Relaxed structures: Pnma Ca2Si(001) on P21 AsS2(100)

2 cells of Ca2Si(001) on 1 of AsS2(100), with [100] along [001]; the film is strained by +4.6% and +3.9% in the plane and −2.6% along its normal. The learned potential PET-MAD placed the film on the substrate, for up to three pairs of terminations. DFT then relaxed up to 6 Å on each side of the interface, with the rest of the substrate held and the rest of the film rigid, and the same atoms of each slab alone.

The strained slab of Pnma Ca2Si(001) alone (40 Ca and 20 Si atoms), relaxed in r2SCAN+rVV10:
60
Lattice="7.9422 0 0 0 9.996 0 0 0 33.6" pbc="T T F"
Ca 6.762 3.821 6.767
Ca 6.763 8.818 6.765
Ca 3.48 1.321 7.263
Ca 3.48 6.319 7.264
Si 0.476 1.32 7.378
Si 0.477 6.318 7.38
Ca 1.399 3.818 8.753
Si 4.441 3.821 8.784
Ca 1.399 8.817 8.753
Si 4.441 8.819 8.784
Ca 6.535 1.321 9.608
Ca 6.537 6.321 9.61
Ca 2.525 1.318 10.911
Ca 2.525 6.315 10.909
Si 0.374 3.808 11.567
Si 0.374 8.806 11.567
Ca 5.21 3.819 11.736
Ca 5.21 8.817 11.736
Ca 7.601 1.31 13.103
Ca 7.601 6.308 13.103
Si 4.493 1.323 13.274
Si 4.493 6.321 13.274
Ca 2.276 3.81 13.959
Ca 2.276 8.808 13.959
Ca 6.251 3.802 15.262
Ca 6.251 8.8 15.262
Si 0.523 1.321 15.947
Si 0.523 6.319 15.947
Ca 3.629 1.311 16.119
Ca 3.629 6.309 16.119
Ca 1.237 3.821 17.488
Ca 1.237 8.819 17.488
Si 4.345 3.808 17.657
Si 4.345 8.806 17.657
Ca 6.556 1.319 18.344
Ca 6.556 6.317 18.344
Ca 2.586 1.325 19.644
Ca 2.586 6.323 19.644
Si 0.374 3.808 20.331
Si 0.374 8.806 20.331
Ca 5.21 3.819 20.5
Ca 5.21 8.817 20.5
Ca 7.601 1.31 21.867
Ca 7.601 6.308 21.867
Si 4.493 1.323 22.038
Si 4.493 6.321 22.038
Ca 2.334 3.813 22.692
Ca 2.334 8.811 22.692
Ca 6.268 3.804 23.99
Ca 6.268 8.802 23.99
Si 0.441 1.309 24.802
Ca 3.467 1.31 24.843
Si 0.441 6.307 24.802
Ca 3.467 6.307 24.843
Si 4.395 3.81 26.245
Si 4.395 8.808 26.245
Ca 1.407 3.805 26.317
Ca 1.407 8.803 26.317
Ca 6.066 1.311 26.812
Ca 6.066 6.309 26.812
